Relaxed structures from a DFT study of these cases:
- an O vacancy with added H near the interface of amorphous Al2O3 on bixbyite In2O3(001)
- an O vacancy near the interface of amorphous Al2O3 on bixbyite In2O3(001)

They can include metastable forms and reference structures, such as a clean host or a free molecule. Learned potentials proposed many of the starting structures, and made any amorphous part.

A periodic cell (Al44HIn48O137, charge +1), relaxed in r2SCAN:
230
Lattice="10.1571 0 0 0 10.1571 0 0 0 26.5713" pbc="T T T"
O 9.585 3.241 0
O 6.45 4.014 0.147
O 1.958 4.477 0.285
O 3.879 9.483 0.365
In 2.686 7.78 0.974
In 7.868 2.695 1.137
In 0.087 4.949 1.128
In 0.22 9.845 1.079
In 7.622 7.759 1.159
In 5.296 0.573 1.269
In 2.705 2.768 1.277
In 5.377 5.437 1.309
O 9.32 1.248 2.101
O 1.214 6.44 2.146
O 6.32 9.096 2.142
O 4.199 4.035 2.247
O 4.021 6.797 2.351
O 1.725 9.179 2.419
O 8.731 4.133 2.5
O 6.819 6.349 2.547
O 9.088 8.665 2.476
O 3.667 1.333 2.566
O 6.506 1.74 2.642
O 1.363 3.641 2.698
In 7.833 0.122 3.342
In 2.666 5.247 3.341
In 9.977 2.671 3.708
In 0.487 7.762 3.667
In 5.53 7.767 3.692
In 4.922 2.678 3.789
In 2.668 0.152 4.018
In 7.799 5.225 4.091
O 1.354 1.703 4.85
O 6.449 3.679 4.846
O 9.114 6.811 4.818
O 4.007 8.723 4.775
O 8.748 1.268 4.883
O 3.661 4.138 4.926
O 1.734 6.358 4.895
O 6.797 9.19 4.868
O 1.254 9.108 5.223
O 4.101 1.333 5.296
O 9.215 4.03 5.28
O 6.322 6.438 5.255
In 0.16 0.493 6.243
In 2.689 2.703 6.248
In 0.165 5.584 6.244
In 2.677 7.775 6.238
In 7.761 7.777 6.23
In 5.232 9.964 6.228
In 7.782 2.693 6.252
In 5.225 4.9 6.264
O 6.342 1.36 7.193
O 1.273 4.046 7.232
O 4.102 6.438 7.219
O 9.191 9.115 7.193
O 1.722 1.278 7.603
O 6.803 4.122 7.578
O 8.737 6.356 7.569
O 6.415 8.747 7.64
O 3.646 9.205 7.563
O 9.122 1.724 7.658
O 4.027 3.66 7.693
O 1.345 6.814 7.668
In 7.761 0.16 8.415
In 2.687 5.238 8.458
In 0.505 2.697 8.784
In 5.574 2.699 8.789
In 4.868 7.79 8.77
In 9.955 7.78 8.777
In 2.681 0.163 9.127
In 7.775 5.244 9.11
O 6.422 6.82 9.849
O 6.798 1.277 9.946
O 9.125 3.667 9.88
O 1.333 8.752 9.909
O 4.017 1.738 9.956
O 1.723 4.123 10.02
O 3.641 6.372 9.99
O 8.727 9.209 9.955
O 6.362 4.059 10.326
O 9.206 6.432 10.35
O 4.086 9.145 10.337
O 1.254 1.36 10.383
In 5.203 0.524 11.325
In 7.798 2.708 11.277
In 0.155 4.884 11.327
In 5.254 5.604 11.296
In 2.678 7.81 11.318
In 7.735 7.782 11.29
In 0.122 9.982 11.321
In 2.678 2.679 11.374
O 4.136 4.041 12.24
O 6.285 9.124 12.235
O 9.187 1.36 12.388
O 1.249 6.42 12.378
O 6.433 1.804 12.621
O 8.771 4.11 12.641
O 6.809 6.354 12.614
O 4.026 6.875 12.705
O 9.095 8.754 12.671
O 1.673 9.177 12.69
O 1.403 3.655 12.826
O 3.617 1.31 12.87
In 7.675 0.127 13.43
In 2.762 5.283 13.451
In 4.941 2.747 13.826
In 0.397 7.725 13.828
In 9.993 2.709 13.913
In 5.514 7.759 13.92
In 7.881 5.3 14.161
In 2.549 0.059 14.292
O 4.073 4.448 14.931
O 8.939 6.952 14.924
O 6.965 8.974 14.886
O 6.698 3.575 15.043
O 4.147 9.042 15.014
O 1.034 1.38 15.106
O 8.657 1.109 15.223
O 5.783 1.258 15.161
O 9.346 4.142 15.318
O 2.085 6.237 15.291
O 6.187 6.229 15.281
O 1.12 8.867 15.497
Al 7.231 2.009 15.768
Al 7.933 8.022 15.931
Al 10.098 0.132 16.101
Al 4.762 0.173 16.053
Al 5.816 4.728 16.109
O 3.328 1.179 16.271
O 1.641 3.853 16.438
Al 3.068 4.956 16.36
Al 1.878 2.047 16.744
Al 0.059 4.729 16.699
Al 1.701 7.317 16.699
O 9.1 8.995 16.91
O 4.575 4.064 17.242
O 7.321 4.879 17.317
O 0.186 6.423 17.301
O 6.995 7.653 17.386
O 0.596 1.01 17.548
O 7.227 2.07 17.538
O 5.598 9.998 17.537
O 3.045 6.25 17.628
O 1.4 8.464 18.098
O 9.627 3.781 18.184
Al 7.859 3.518 18.331
Al 9.785 8.073 18.34
Al 7.385 6.279 18.357
O 2.322 2.686 18.526
Al 5.834 8.469 18.475
Al 4.021 3.19 18.643
Al 6.489 0.879 18.714
O 4.179 8.218 18.986
O 5.882 6.413 19.23
Al 0.709 0.645 19.3
Al 0.795 3.297 19.333
H 1.016 5.541 19.325
Al 3.877 6.392 19.33
O 4.962 1.821 19.422
O 8.719 6.907 19.42
Al 2.552 8.663 19.395
O 6.78 9.453 19.599
O 9.682 9.46 19.622
O 6.861 3.922 19.723
O 3.963 4.546 19.78
O 2.389 0.203 19.858
O 1.139 4.895 20.04
O 7.731 1.469 20.053
O 2.314 7.133 20.248
Al 5.998 5.341 20.704
Al 8.204 9.815 20.667
Al 3.945 0.943 20.8
Al 6.481 2.564 20.933
O 4.541 6.372 21.259
Al 8.588 6.8 21.261
Al 9.204 2.247 21.449
Al 3.775 4.108 21.499
O 3.121 2.407 21.565
Al 1.661 6.172 21.607
O 7.374 5.672 21.743
O 5.557 1.213 21.752
O 5.484 3.94 21.827
O 7.865 8.37 21.801
O 3.768 9.491 21.816
O 9.192 0.532 21.976
O 10.07 6.2 22.037
O 7.75 2.929 22.119
Al 4.051 7.728 22.253
O 0.123 3.373 22.366
O 2.404 4.678 22.398
Al 1.767 2.822 22.763
O 2.435 7.334 22.846
O 1.488 0.972 22.964
Al 2.945 0.015 23.224
Al 6.991 4.185 23.162
Al 10.148 0.095 23.401
Al 10.001 4.946 23.379
Al 6.959 8.299 23.382
Al 5.75 1.181 23.501
O 5.241 7.755 23.582
O 0.132 8.596 23.956
O 6.929 10.029 23.994
O 4.12 0.947 24.138
O 6.19 2.726 24.19
O 8.489 4.659 24.18
O 6.174 5.388 24.185
O 7.987 7.379 24.447
O 1.584 3.243 24.514
O 0.907 5.884 24.53
Al 1.782 7.705 24.536
O 2.539 9.339 24.663
O 9.488 1.09 24.77
Al 4.863 6.353 24.908
O 4.09 4.561 25.177
Al 2.327 4.913 25.218
Al 7.535 5.806 25.277
Al 7.943 0.372 25.396
Al 9.477 7.797 25.408
O 3.151 6.79 25.478
Al 0.468 2.295 25.563
Al 5.254 3.271 25.584
Al 3.242 0.48 25.766
O 6.046 6.716 26.308
O 0.905 8.081 26.323
O 8.635 9.165 26.317
O 4.22 2.018 26.449
O 1.604 1.204 26.493
O 6.945 1.177 26.533
O 8.823 6.349 26.554

A periodic cell (Al44HIn48O137, charge +1), relaxed in r2SCAN:
230
Lattice="10.1571 0 0 0 10.1571 0 0 0 26.5713" pbc="T T T"
O 9.569 3.183 0.03
O 6.611 4.023 0.128
O 1.971 4.552 0.224
O 3.868 9.405 0.34
In 2.639 7.721 0.955
In 0.097 4.936 1.059
In 7.598 7.702 1.145
In 0.2 9.794 1.096
In 7.874 2.664 1.178
In 2.722 2.809 1.199
In 5.302 5.384 1.176
In 5.264 0.522 1.269
O 9.304 1.208 2.11
O 1.182 6.418 2.139
O 6.311 9.063 2.126
O 4.211 3.999 2.236
O 3.991 6.754 2.296
O 1.711 9.129 2.412
O 3.643 1.318 2.53
O 8.761 4.126 2.499
O 6.756 6.289 2.498
O 9.066 8.62 2.462
O 6.49 1.701 2.633
O 1.374 3.615 2.648
In 7.82 0.09 3.334
In 2.653 5.222 3.309
In 5.503 7.72 3.646
In 9.983 2.669 3.685
In 0.474 7.734 3.66
In 4.907 2.655 3.764
In 2.653 0.14 3.982
In 7.777 5.209 4.049
O 3.996 8.702 4.737
O 1.345 1.695 4.828
O 6.434 3.662 4.823
O 9.093 6.793 4.799
O 6.778 9.165 4.845
O 8.738 1.256 4.867
O 3.647 4.126 4.905
O 1.726 6.336 4.877
O 6.308 6.423 5.226
O 1.244 9.099 5.204
O 4.085 1.317 5.271
O 9.203 4.019 5.264
In 0.148 0.487 6.217
In 2.679 2.697 6.222
In 7.772 2.686 6.222
In 5.213 4.888 6.232
In 0.149 5.573 6.22
In 2.668 7.766 6.205
In 7.744 7.765 6.202
In 5.223 9.951 6.191
O 6.325 1.355 7.17
O 1.266 4.044 7.212
O 4.094 6.432 7.194
O 9.175 9.111 7.164
O 8.727 6.357 7.547
O 3.634 9.202 7.533
O 1.71 1.279 7.579
O 9.111 1.722 7.639
O 6.793 4.12 7.555
O 1.336 6.813 7.644
O 6.404 8.745 7.615
O 4.016 3.658 7.672
In 7.745 0.164 8.382
In 2.68 5.242 8.43
In 4.854 7.794 8.735
In 9.949 7.788 8.742
In 0.492 2.705 8.753
In 5.569 2.705 8.762
In 2.679 0.174 9.093
In 7.764 5.25 9.08
O 6.411 6.831 9.816
O 6.794 1.289 9.928
O 4.01 1.752 9.937
O 9.118 3.68 9.855
O 1.325 8.768 9.878
O 8.721 9.226 9.921
O 1.712 4.139 9.998
O 3.629 6.386 9.968
O 6.353 4.072 10.306
O 9.197 6.448 10.321
O 4.082 9.161 10.308
O 1.25 1.379 10.352
In 7.725 7.803 11.242
In 5.196 0.543 11.295
In 2.667 2.7 11.344
In 7.792 2.729 11.253
In 0.146 4.903 11.296
In 5.249 5.628 11.268
In 2.671 7.834 11.287
In 0.118 10.007 11.277
O 4.126 4.068 12.209
O 6.28 9.148 12.207
O 1.235 6.45 12.35
O 9.197 1.39 12.369
O 6.431 1.82 12.605
O 8.765 4.134 12.617
O 6.809 6.389 12.577
O 9.084 8.784 12.622
O 4.018 6.907 12.683
O 1.669 9.214 12.659
O 1.4 3.678 12.804
O 3.602 1.342 12.857
In 7.69 0.154 13.381
In 2.747 5.316 13.414
In 4.933 2.783 13.782
In 0.383 7.773 13.782
In 9.994 2.748 13.904
In 5.509 7.813 13.884
In 7.901 5.363 14.123
In 2.528 0.102 14.277
O 4.064 4.492 14.892
O 8.922 7.038 14.896
O 6.951 9.053 14.863
O 6.722 3.616 15.004
O 4.125 9.08 15
O 1.051 1.444 15.147
O 8.658 1.179 15.199
O 5.718 1.319 15.162
O 6.178 6.277 15.216
O 9.414 4.256 15.262
O 2.039 6.241 15.269
O 1.095 8.925 15.446
Al 7.196 2.032 15.723
Al 7.938 8.116 15.91
Al 5.814 4.782 16.029
Al 4.743 0.194 16.063
Al 10.104 0.222 16.105
Al 3.08 4.991 16.338
O 3.31 1.172 16.362
O 1.667 3.889 16.501
Al 1.687 7.379 16.639
Al 0.119 4.826 16.653
Al 1.928 2.12 16.833
O 9.095 9.091 16.907
O 4.611 4.099 17.171
O 7.287 4.953 17.283
O 0.17 6.508 17.265
O 6.985 7.702 17.335
O 7.2 2.086 17.495
O 5.603 9.998 17.527
O 0.529 1.199 17.603
O 3.05 6.306 17.572
H 9.948 2.879 18.032
O 1.399 8.592 17.976
O 9.535 3.768 18.061
Al 7.754 3.564 18.255
Al 7.377 6.351 18.323
Al 9.805 8.124 18.311
Al 5.831 8.466 18.484
O 2.494 2.772 18.621
Al 4.207 3.248 18.626
Al 6.514 0.869 18.696
O 4.162 8.25 18.985
O 5.903 6.544 19.249
Al 0.679 0.741 19.345
Al 3.79 6.428 19.275
Al 2.537 8.76 19.281
O 5.026 1.822 19.412
O 8.713 6.962 19.374
O 6.797 9.451 19.585
O 9.705 9.509 19.618
O 6.836 3.925 19.668
O 4.211 4.623 19.717
O 2.391 0.273 19.807
O 7.731 1.468 20.021
O 2.176 7.239 20.076
Al 1.666 3.139 20.179
Al 5.905 5.291 20.587
Al 8.209 9.867 20.659
Al 3.95 0.976 20.767
Al 6.49 2.573 20.911
O 1.962 4.76 20.864
Al 8.48 6.834 21.196
O 4.368 6.303 21.283
O 2.965 2.479 21.369
Al 1.523 6.389 21.444
Al 9.322 2.309 21.567
Al 3.7 4.425 21.614
O 7.254 5.721 21.66
O 5.518 1.247 21.754
O 5.458 3.93 21.783
O 7.858 8.418 21.786
O 3.75 9.486 21.773
O 9.979 6.181 21.907
O 9.209 0.573 21.989
O 7.805 3.005 22.054
Al 4.021 7.729 22.252
O 0.297 3.384 22.494
O 2.357 7.328 22.735
O 1.516 0.95 22.97
Al 1.956 2.793 23.051
Al 6.921 4.224 23.085
O 2.997 4.311 23.244
Al 2.938 10.111 23.209
Al 9.965 4.979 23.332
Al 0.003 0.077 23.407
Al 6.946 8.311 23.362
Al 5.709 1.19 23.504
O 5.231 7.774 23.536
O 0.118 8.564 23.923
O 6.893 10.035 23.985
O 4.064 0.948 24.105
O 8.442 4.68 24.098
O 6.118 5.391 24.148
O 6.172 2.735 24.163
O 0.928 5.816 24.424
O 7.967 7.367 24.409
Al 1.752 7.622 24.495
O 2.543 9.261 24.631
O 9.465 1.034 24.777
O 1.625 3.027 24.759
Al 4.883 6.364 24.933
Al 2.467 4.799 25.081
Al 7.513 5.774 25.256
O 3.159 6.727 25.301
Al 7.907 0.345 25.4
Al 9.449 7.779 25.388
Al 0.423 2.168 25.662
Al 5.37 3.209 25.668
O 4.27 4.608 25.671
Al 3.207 0.415 25.768
O 6.085 6.75 26.28
O 0.902 7.999 26.269
O 8.617 9.14 26.311
O 4.229 1.948 26.434
O 6.904 1.187 26.509
O 8.823 6.324 26.507
O 1.567 1.064 26.56

A periodic cell (Al44HIn48O137, charge +1), relaxed in r2SCAN:
230
Lattice="10.1571 0 0 0 10.1571 0 0 0 26.5713" pbc="T T T"
O 1.569 1.21 0.029
O 6.454 4.072 0.093
O 1.837 4.345 0.111
O 3.818 9.523 0.256
In 2.676 7.794 0.933
In 7.822 2.709 1.113
In 0.069 4.949 1.071
In 0.19 9.833 1.086
In 5.256 0.575 1.198
In 7.579 7.758 1.153
In 2.689 2.791 1.263
In 5.332 5.463 1.277
O 9.282 1.253 2.072
O 1.209 6.43 2.094
O 6.274 9.112 2.112
O 4.175 4.05 2.213
O 3.995 6.817 2.336
O 1.714 9.166 2.397
O 3.657 1.334 2.527
O 8.712 4.14 2.47
O 6.782 6.351 2.532
O 9.058 8.663 2.465
O 6.469 1.751 2.581
O 1.339 3.67 2.659
In 7.798 0.138 3.316
In 2.647 5.263 3.328
In 0.475 7.755 3.639
In 9.956 2.685 3.678
In 5.507 7.776 3.682
In 4.904 2.683 3.76
In 2.653 0.159 3.992
In 7.782 5.232 4.067
O 1.338 1.717 4.813
O 6.432 3.681 4.819
O 9.098 6.817 4.793
O 3.987 8.735 4.759
O 6.777 9.201 4.843
O 8.725 1.281 4.854
O 3.647 4.144 4.896
O 1.714 6.371 4.871
O 6.31 6.446 5.237
O 1.235 9.119 5.193
O 4.087 1.342 5.266
O 9.198 4.039 5.255
In 0.143 0.504 6.217
In 2.675 2.712 6.227
In 7.767 2.703 6.234
In 5.212 4.906 6.245
In 0.146 5.593 6.228
In 2.658 7.79 6.222
In 7.749 7.789 6.211
In 5.217 9.977 6.215
O 6.328 1.37 7.182
O 1.26 4.056 7.204
O 4.087 6.449 7.193
O 9.177 9.127 7.173
O 3.633 9.215 7.544
O 1.71 1.285 7.575
O 9.11 1.736 7.635
O 6.793 4.134 7.557
O 8.724 6.368 7.551
O 1.329 6.825 7.644
O 6.403 8.759 7.619
O 4.019 3.668 7.669
In 7.748 0.174 8.406
In 2.677 5.25 8.438
In 0.495 2.708 8.766
In 5.567 2.713 8.783
In 4.859 7.8 8.754
In 9.945 7.794 8.764
In 2.674 0.174 9.109
In 7.768 5.253 9.095
O 6.415 6.835 9.837
O 6.791 1.29 9.948
O 4.013 1.74 9.933
O 9.114 3.669 9.874
O 1.326 8.765 9.892
O 8.72 9.223 9.937
O 1.712 4.133 9.986
O 3.633 6.389 9.965
O 6.37 4.072 10.309
O 9.193 6.441 10.332
O 4.088 9.16 10.319
O 1.249 1.371 10.357
In 5.194 0.538 11.331
In 7.786 2.72 11.288
In 0.141 4.886 11.306
In 5.252 5.616 11.284
In 2.682 7.828 11.302
In 7.726 7.8 11.279
In 0.118 10.005 11.308
In 2.68 2.688 11.35
O 4.143 4.04 12.172
O 6.284 9.141 12.242
O 1.236 6.436 12.344
O 9.183 1.379 12.391
O 6.427 1.82 12.648
O 6.809 6.375 12.614
O 9.093 8.774 12.647
O 8.762 4.125 12.656
O 4.031 6.885 12.687
O 1.679 9.197 12.67
O 1.364 3.655 12.763
O 3.627 1.311 12.855
In 7.679 0.139 13.435
In 2.741 5.277 13.379
In 0.4 7.749 13.797
In 4.931 2.747 13.861
In 9.999 2.738 13.932
In 5.523 7.758 13.929
In 7.888 5.326 14.16
In 2.565 0.069 14.283
O 3.848 4.274 14.817
O 8.931 6.998 14.897
O 6.982 8.981 14.9
O 4.159 9.046 15.008
O 1.073 1.416 15.104
O 6.743 3.579 15.105
O 8.693 1.124 15.225
O 5.809 1.26 15.232
O 2.133 6.283 15.25
O 6.121 6.164 15.262
O 9.359 4.17 15.371
O 1.107 8.902 15.461
Al 7.27 2.007 15.801
Al 8.008 8.094 15.958
Al 4.779 0.143 16.088
Al 10.144 0.183 16.113
O 3.355 1.172 16.292
Al 6.034 4.752 16.251
Al 3.073 4.941 16.281
O 1.631 3.871 16.443
Al 1.925 2.091 16.736
Al 0.095 4.783 16.741
Al 1.692 7.327 16.652
O 9.143 9.072 16.964
O 4.651 4.09 17.124
O 0.14 6.514 17.229
O 7.47 4.891 17.41
O 7.055 7.617 17.356
O 0.634 1.093 17.559
O 7.35 2.052 17.588
O 2.884 6.138 17.634
O 5.567 9.902 17.592
O 1.496 8.513 18.026
Al 8.027 3.502 18.401
O 9.793 3.93 18.361
Al 7.607 6.348 18.395
Al 9.913 8.136 18.364
O 2.469 2.77 18.504
Al 4.189 3.205 18.558
Al 5.853 8.299 18.559
Al 6.529 0.814 18.69
O 4.159 7.999 19.01
Al 0.786 0.794 19.317
O 5.077 1.83 19.393
Al 1.098 3.538 19.425
Al 3.394 6.235 19.38
O 6.232 6.597 19.415
Al 2.608 8.726 19.365
O 8.91 6.989 19.454
O 4.324 4.579 19.645
O 6.845 9.415 19.565
O 9.807 9.553 19.669
O 2.495 0.287 19.755
O 6.987 3.869 19.75
O 7.82 1.405 20.147
O 1.922 4.843 20.318
O 2.117 7.314 20.3
Al 5.963 5.293 20.582
Al 8.258 9.759 20.595
Al 3.952 1.016 20.739
Al 6.476 2.552 20.937
O 4.287 6.24 21.235
Al 8.572 6.776 21.244
Al 9.217 2.281 21.444
Al 3.688 4.273 21.413
O 3.129 2.495 21.458
Al 1.671 6.181 21.649
O 5.531 1.207 21.747
O 7.319 5.667 21.737
O 3.767 9.47 21.724
O 5.455 3.94 21.779
O 7.907 8.376 21.783
O 10.058 6.12 21.982
O 9.15 0.52 22.209
O 7.737 2.887 22.167
Al 4.012 7.714 22.18
O 0.135 3.392 22.38
O 1.514 0.942 22.697
Al 1.803 2.809 22.701
H 8.343 0.544 22.773
O 2.511 4.641 22.753
O 2.417 7.386 22.882
Al 6.904 4.238 23.089
Al 2.95 10.142 23.125
Al 6.959 8.289 23.334
Al 9.919 4.944 23.355
Al 5.723 1.19 23.495
O 5.235 7.785 23.474
Al 0.329 10.134 23.646
O 0.04 8.43 23.926
O 7.017 10.081 23.904
O 4.136 0.768 24.134
O 6.079 2.755 24.155
O 8.407 4.671 24.15
O 6.08 5.398 24.174
O 1.647 2.983 24.494
O 0.883 5.797 24.512
O 7.898 7.362 24.458
Al 1.717 7.677 24.564
O 2.119 9.581 24.567
O 9.588 1.003 24.838
Al 4.808 6.419 24.906
Al 2.273 4.685 24.991
O 4.042 4.667 25.29
Al 7.448 5.769 25.286
Al 7.971 0.356 25.396
Al 9.401 7.74 25.416
O 3.188 7.036 25.459
Al 0.469 2.294 25.643
Al 5.216 3.349 25.559
Al 3.151 0.558 25.73
O 6.006 6.752 26.3
O 0.851 8.056 26.302
O 8.595 9.135 26.316
O 4.174 2.065 26.376
O 6.926 1.18 26.473
O 9.492 3.25 26.515
O 8.77 6.325 26.543

A periodic cell (Al44HIn48O137, charge +1), relaxed in r2SCAN:
230
Lattice="10.1571 0 0 0 10.1571 0 0 0 26.5713" pbc="T T T"
O 6.474 4.033 0.116
O 1.927 4.495 0.229
O 3.859 9.461 0.343
In 2.653 7.762 0.948
In 7.849 2.693 1.129
In 0.071 4.953 1.086
In 7.595 7.749 1.146
In 0.198 9.828 1.067
In 2.691 2.792 1.231
In 5.268 0.562 1.256
In 5.34 5.435 1.264
O 9.3 1.24 2.086
O 1.19 6.436 2.13
O 6.3 9.093 2.13
O 4.186 4.032 2.221
O 3.994 6.793 2.327
O 1.708 9.169 2.405
O 3.644 1.339 2.54
O 8.723 4.133 2.485
O 6.784 6.338 2.525
O 9.065 8.655 2.466
O 6.487 1.736 2.623
O 1.353 3.641 2.667
In 7.817 0.12 3.325
In 2.647 5.246 3.317
In 9.966 2.674 3.682
In 0.473 7.761 3.651
In 5.509 7.76 3.671
In 4.904 2.679 3.764
In 2.652 0.154 3.991
In 7.784 5.225 4.066
O 1.341 1.708 4.83
O 6.434 3.678 4.827
O 9.1 6.81 4.802
O 3.994 8.725 4.755
O 8.735 1.269 4.866
O 3.648 4.141 4.904
O 1.722 6.358 4.878
O 6.782 9.19 4.853
O 6.311 6.44 5.237
O 1.242 9.111 5.207
O 4.089 1.334 5.275
O 9.202 4.031 5.261
In 0.148 0.498 6.222
In 2.679 2.706 6.226
In 7.771 2.696 6.23
In 5.214 4.9 6.24
In 0.153 5.585 6.223
In 2.667 7.779 6.216
In 7.75 7.78 6.21
In 5.223 9.967 6.207
O 6.332 1.363 7.182
O 1.264 4.05 7.21
O 4.095 6.441 7.199
O 9.181 9.121 7.177
O 3.639 9.206 7.545
O 1.714 1.281 7.584
O 9.112 1.73 7.643
O 6.796 4.127 7.561
O 8.73 6.363 7.554
O 1.337 6.818 7.649
O 6.408 8.752 7.625
O 4.021 3.663 7.673
In 7.751 0.167 8.399
In 2.683 5.245 8.433
In 4.863 7.794 8.749
In 0.499 2.702 8.762
In 5.571 2.707 8.772
In 9.95 7.788 8.756
In 2.679 0.167 9.104
In 7.77 5.25 9.089
O 6.418 6.83 9.84
O 6.795 1.284 9.943
O 4.018 1.738 9.932
O 9.121 3.67 9.875
O 1.33 8.758 9.892
O 8.724 9.22 9.939
O 1.72 4.13 9.989
O 3.637 6.38 9.971
O 6.371 4.068 10.31
O 9.199 6.44 10.333
O 4.09 9.153 10.321
O 1.254 1.367 10.362
In 5.201 0.535 11.316
In 2.684 2.686 11.342
In 7.789 2.718 11.271
In 0.15 4.887 11.296
In 5.257 5.614 11.28
In 2.684 7.817 11.295
In 7.734 7.797 11.271
In 0.122 9.997 11.299
O 4.146 4.042 12.184
O 6.288 9.138 12.233
O 9.185 1.376 12.38
O 1.237 6.431 12.354
O 6.433 1.821 12.633
O 6.818 6.374 12.613
O 8.768 4.125 12.653
O 4.029 6.878 12.695
O 9.098 8.771 12.652
O 1.682 9.187 12.665
O 3.633 1.31 12.849
O 1.372 3.652 12.762
In 7.682 0.141 13.418
In 2.738 5.274 13.39
In 4.936 2.76 13.835
In 0.404 7.747 13.803
In 9.988 2.742 13.903
In 5.531 7.761 13.909
In 7.917 5.335 14.153
In 2.584 0.055 14.259
O 3.827 4.255 14.841
O 8.938 7 14.914
O 6.976 8.996 14.891
O 4.176 9.046 15.007
O 1.081 1.433 15.074
O 6.77 3.6 15.077
O 8.702 1.132 15.215
O 5.811 1.288 15.197
O 6.138 6.186 15.258
O 2.109 6.263 15.271
O 9.431 4.179 15.375
O 1.128 8.917 15.453
Al 7.275 2.02 15.777
Al 7.99 8.099 15.948
Al 4.807 0.159 16.062
Al 10.143 0.174 16.096
Al 6.059 4.765 16.225
O 3.358 1.161 16.271
Al 3.103 4.985 16.305
Al 1.914 2.078 16.628
O 1.689 3.886 16.625
Al 1.727 7.349 16.671
Al 0.104 4.783 16.79
O 9.143 9.064 16.933
O 4.69 4.117 17.13
O 0.19 6.51 17.267
O 7.478 4.91 17.386
O 7.045 7.657 17.366
O 0.646 1.107 17.534
O 7.316 2.092 17.554
O 3.048 6.264 17.596
O 5.635 9.977 17.557
O 1.452 8.545 18.028
Al 9.866 8.093 18.345
Al 7.972 3.512 18.415
O 9.736 3.912 18.378
Al 7.494 6.344 18.4
O 2.594 2.619 18.546
Al 5.858 8.409 18.529
Al 4.333 3.262 18.584
Al 6.568 0.856 18.709
H 2.667 1.696 18.925
O 4.163 8.222 19.003
Al 0.624 0.754 19.303
Al 3.688 6.423 19.327
O 6.013 6.558 19.288
O 5.063 1.83 19.428
O 8.809 6.956 19.443
Al 2.546 8.753 19.371
Al 0.938 3.453 19.514
O 6.828 9.455 19.606
O 9.72 9.502 19.623
O 2.42 0.343 19.742
O 6.833 3.913 19.684
O 4.211 4.614 19.664
O 7.786 1.498 20.059
O 2.18 7.238 20.21
O 1.787 4.691 20.368
Al 5.896 5.337 20.63
Al 8.233 9.8 20.687
Al 3.982 0.981 20.848
Al 6.433 2.586 20.92
O 4.367 6.361 21.191
Al 8.56 6.778 21.262
Al 3.595 4.199 21.377
Al 9.157 2.248 21.508
O 3.087 2.427 21.512
Al 1.659 6.133 21.573
O 7.287 5.68 21.695
O 5.566 1.2 21.759
O 5.38 3.947 21.77
O 7.878 8.362 21.806
O 3.697 9.51 21.762
O 9.174 0.535 22.001
O 10.048 6.111 21.97
O 7.7 2.965 22.101
Al 3.986 7.737 22.222
O 0.12 3.357 22.378
O 2.504 4.668 22.72
Al 1.79 2.84 22.803
O 2.371 7.352 22.807
O 1.47 0.972 22.945
Al 6.904 4.226 23.107
Al 2.908 0.003 23.213
Al 10.144 0.086 23.416
Al 9.956 4.937 23.374
Al 6.932 8.292 23.367
Al 5.732 1.182 23.514
O 5.204 7.767 23.514
O 0.092 8.578 23.942
O 6.906 10.022 23.989
O 4.095 0.92 24.118
O 8.424 4.663 24.138
O 6.144 2.742 24.167
O 6.114 5.411 24.152
O 7.948 7.363 24.433
O 0.829 5.89 24.532
Al 1.734 7.692 24.509
O 1.558 3.182 24.555
O 2.487 9.336 24.65
O 9.468 1.066 24.78
Al 4.817 6.351 24.9
Al 2.314 4.883 25.121
O 4.099 4.576 25.302
Al 7.484 5.784 25.266
Al 7.918 0.35 25.396
O 3.111 6.793 25.408
Al 9.445 7.761 25.395
Al 0.438 2.264 25.585
Al 5.253 3.265 25.594
Al 3.213 0.464 25.757
O 6.01 6.73 26.286
O 0.871 8.07 26.313
O 8.604 9.141 26.307
O 4.206 1.999 26.43
O 1.581 1.178 26.506
O 6.918 1.178 26.514
O 8.782 6.332 26.54
O 9.553 3.231 26.561
